Relaxed structures from a DFT study of WSi2 (I4/mmm); C11b structure, in tension along [100]

They can include metastable forms, forms that only their symmetry keeps from distorting, and reference structures, such as a clean host or a free molecule. Many lattices were held, and may come from another functional.

The crystal (WSi2), relaxed in r2SCAN with its tensile strain held at 1% and its other strains free:
{"group": "Immm", "cell": {"a": 3.204, "b": 3.243, "c": 7.79}, "sites": [["Si", "4i", 0, 0, 0.335], ["W", "2a", 0, 0, 0]]}

The crystal (WSi2), relaxed in r2SCAN with its tensile strain held at 2.5% and its other strains free:
{"group": "Immm", "cell": {"a": 3.193, "b": 3.291, "c": 7.776}, "sites": [["Si", "4i", 0, 0, 0.3351], ["W", "2a", 0, 0, 0]]}

The crystal (WSi2), relaxed in r2SCAN with its tensile strain held at 5% and its other strains free:
{"group": "Immm", "cell": {"a": 3.175, "b": 3.371, "c": 7.754}, "sites": [["Si", "4i", 0, 0, 0.3353], ["W", "2a", 0, 0, 0]]}

The crystal (WSi2), relaxed in r2SCAN with its tensile strain held at 7.5% and its other strains free:
{"group": "Immm", "cell": {"a": 3.158, "b": 3.451, "c": 7.73}, "sites": [["Si", "4i", 0, 0, 0.3356], ["W", "2a", 0, 0, 0]]}

The crystal (WSi2), relaxed in r2SCAN with its tensile strain held at 10% and its other strains free:
{"group": "Immm", "cell": {"a": 3.14, "b": 3.532, "c": 7.717}, "sites": [["Si", "4i", 0, 0, 0.336], ["W", "2a", 0, 0, 0]]}

The crystal (WSi2), relaxed in r2SCAN with its tensile strain held at 12.5% and its other strains free:
{"group": "Immm", "cell": {"a": 3.121, "b": 3.612, "c": 7.701}, "sites": [["Si", "4i", 0, 0, 0.3363], ["W", "2a", 0, 0, 0]]}

The crystal (WSi2), relaxed in r2SCAN with its tensile strain held at 17.5% and its other strains free:
{"group": "Immm", "cell": {"a": 3.039, "b": 3.772, "c": 7.679}, "sites": [["Si", "4i", 0, 0, 0.3378], ["W", "2a", 0, 0, 0]]}

The crystal (WSi2), relaxed in r2SCAN with its tensile strain held at 16.25% and its other strains free:
{"group": "Immm", "cell": {"a": 3.077, "b": 3.732, "c": 7.677}, "sites": [["Si", "4i", 0, 0, 0.3372], ["W", "2a", 0, 0, 0]]}

The crystal (WSi2), relaxed in r2SCAN with its tensile strain held at 15% and its other strains free:
{"group": "Immm", "cell": {"a": 3.097, "b": 3.692, "c": 7.681}, "sites": [["Si", "4i", 0, 0, 0.3369], ["W", "2a", 0, 0, 0]]}

The crystal (WSi2), relaxed in r2SCAN with its tensile strain held at 16.88% and its other strains free:
{"group": "Immm", "cell": {"a": 3.061, "b": 3.753, "c": 7.677}, "sites": [["Si", "4i", 0, 0, 0.3375], ["W", "2a", 0, 0, 0]]}

The crystal (WSi2), relaxed in r2SCAN with its tensile strain held at 15.66% and its other strains free:
{"group": "Immm", "cell": {"a": 3.086, "b": 3.713, "c": 7.679}, "sites": [["Si", "4i", 0, 0, 0.337], ["W", "2a", 0, 0, 0]]}

The crystal (WSi2), relaxed in PBEsol with its tensile strain held at 1% and its other strains free:
{"group": "Immm", "cell": {"a": 3.196, "b": 3.235, "c": 7.806}, "sites": [["Si", "4i", 0, 0, 0.3346], ["W", "2a", 0, 0, 0]]}

The crystal (WSi2), relaxed in PBEsol with its tensile strain held at 2.5% and its other strains free:
{"group": "Immm", "cell": {"a": 3.184, "b": 3.284, "c": 7.791}, "sites": [["Si", "4i", 0, 0, 0.3348], ["W", "2a", 0, 0, 0]]}

The crystal (WSi2), relaxed in PBEsol with its tensile strain held at 5% and its other strains free:
{"group": "Immm", "cell": {"a": 3.164, "b": 3.364, "c": 7.767}, "sites": [["Si", "4i", 0, 0, 0.335], ["W", "2a", 0, 0, 0]]}

The crystal (WSi2), relaxed in PBEsol with its tensile strain held at 7.5% and its other strains free:
{"group": "Immm", "cell": {"a": 3.145, "b": 3.444, "c": 7.745}, "sites": [["Si", "4i", 0, 0, 0.3352], ["W", "2a", 0, 0, 0]]}

The crystal (WSi2), relaxed in PBEsol with its tensile strain held at 10% and its other strains free:
{"group": "Immm", "cell": {"a": 3.125, "b": 3.524, "c": 7.726}, "sites": [["Si", "4i", 0, 0, 0.3356], ["W", "2a", 0, 0, 0]]}

The crystal (WSi2), relaxed in PBEsol with its tensile strain held at 12.5% and its other strains free:
{"group": "Immm", "cell": {"a": 3.104, "b": 3.604, "c": 7.709}, "sites": [["Si", "4i", 0, 0, 0.3359], ["W", "2a", 0, 0, 0]]}

The crystal (WSi2), relaxed in PBEsol with its tensile strain held at 17.5% and its other strains free:
{"group": "Immm", "cell": {"a": 2.994, "b": 3.764, "c": 7.699}, "sites": [["Si", "4i", 0, 0, 0.3379], ["W", "2a", 0, 0, 0]]}

The crystal (WSi2), relaxed in PBEsol with its tensile strain held at 16.25% and its other strains free:
{"group": "Immm", "cell": {"a": 3.033, "b": 3.724, "c": 7.696}, "sites": [["Si", "4i", 0, 0, 0.3372], ["W", "2a", 0, 0, 0]]}

The crystal (WSi2), relaxed in PBEsol with its tensile strain held at 15.62% and its other strains free:
{"group": "Immm", "cell": {"a": 3.052, "b": 3.704, "c": 7.695}, "sites": [["Si", "4i", 0, 0, 0.3369], ["W", "2a", 0, 0, 0]]}

The crystal (WSi2), relaxed in PBEsol with its tensile strain held at 14.22% and its other strains free:
{"group": "Immm", "cell": {"a": 3.08, "b": 3.659, "c": 7.7}, "sites": [["Si", "4i", 0, 0, 0.3364], ["W", "2a", 0, 0, 0]]}

The crystal (WSi2), relaxed in PBEsol with its tensile strain held at 15% and its other strains free:
{"group": "Immm", "cell": {"a": 3.064, "b": 3.684, "c": 7.697}, "sites": [["Si", "4i", 0, 0, 0.3366], ["W", "2a", 0, 0, 0]]}

The crystal (WSi2), relaxed in RPBE with its tensile strain held at 1% and its other strains free:
{"group": "Immm", "cell": {"a": 3.234, "b": 3.273, "c": 7.88}, "sites": [["Si", "4i", 0, 0, 0.3346], ["W", "2a", 0, 0, 0]]}

The crystal (WSi2), relaxed in RPBE with its tensile strain held at 2.5% and its other strains free:
{"group": "Immm", "cell": {"a": 3.222, "b": 3.322, "c": 7.865}, "sites": [["Si", "4i", 0, 0, 0.3348], ["W", "2a", 0, 0, 0]]}

The crystal (WSi2), relaxed in RPBE with its tensile strain held at 5% and its other strains free:
{"group": "Immm", "cell": {"a": 3.202, "b": 3.403, "c": 7.844}, "sites": [["Si", "4i", 0, 0, 0.335], ["W", "2a", 0, 0, 0]]}

The crystal (WSi2), relaxed in RPBE with its tensile strain held at 7.5% and its other strains free:
{"group": "Immm", "cell": {"a": 3.185, "b": 3.484, "c": 7.819}, "sites": [["Si", "4i", 0, 0, 0.3353], ["W", "2a", 0, 0, 0]]}

The crystal (WSi2), relaxed in RPBE with its tensile strain held at 10% and its other strains free:
{"group": "Immm", "cell": {"a": 3.166, "b": 3.565, "c": 7.804}, "sites": [["Si", "4i", 0, 0, 0.3357], ["W", "2a", 0, 0, 0]]}

The crystal (WSi2), relaxed in RPBE with its tensile strain held at 12.5% and its other strains free:
{"group": "Immm", "cell": {"a": 3.147, "b": 3.646, "c": 7.78}, "sites": [["Si", "4i", 0, 0, 0.3361], ["W", "2a", 0, 0, 0]]}

The crystal (WSi2), relaxed in RPBE with its tensile strain held at 17.5% and its other strains free:
{"group": "Immm", "cell": {"a": 3.041, "b": 3.808, "c": 7.778}, "sites": [["Si", "4i", 0, 0, 0.3378], ["W", "2a", 0, 0, 0]]}

The crystal (WSi2), relaxed in RPBE with its tensile strain held at 16.25% and its other strains free:
{"group": "Immm", "cell": {"a": 3.084, "b": 3.768, "c": 7.77}, "sites": [["Si", "4i", 0, 0, 0.3371], ["W", "2a", 0, 0, 0]]}

The crystal (WSi2), relaxed in RPBE with its tensile strain held at 15% and its other strains free:
{"group": "Immm", "cell": {"a": 3.108, "b": 3.727, "c": 7.774}, "sites": [["Si", "4i", 0, 0, 0.3367], ["W", "2a", 0, 0, 0]]}

The crystal (WSi2), relaxed in RPBE with its tensile strain held at 13.75% and its other strains free:
{"group": "Immm", "cell": {"a": 3.13, "b": 3.686, "c": 7.778}, "sites": [["Si", "4i", 0, 0, 0.3363], ["W", "2a", 0, 0, 0]]}
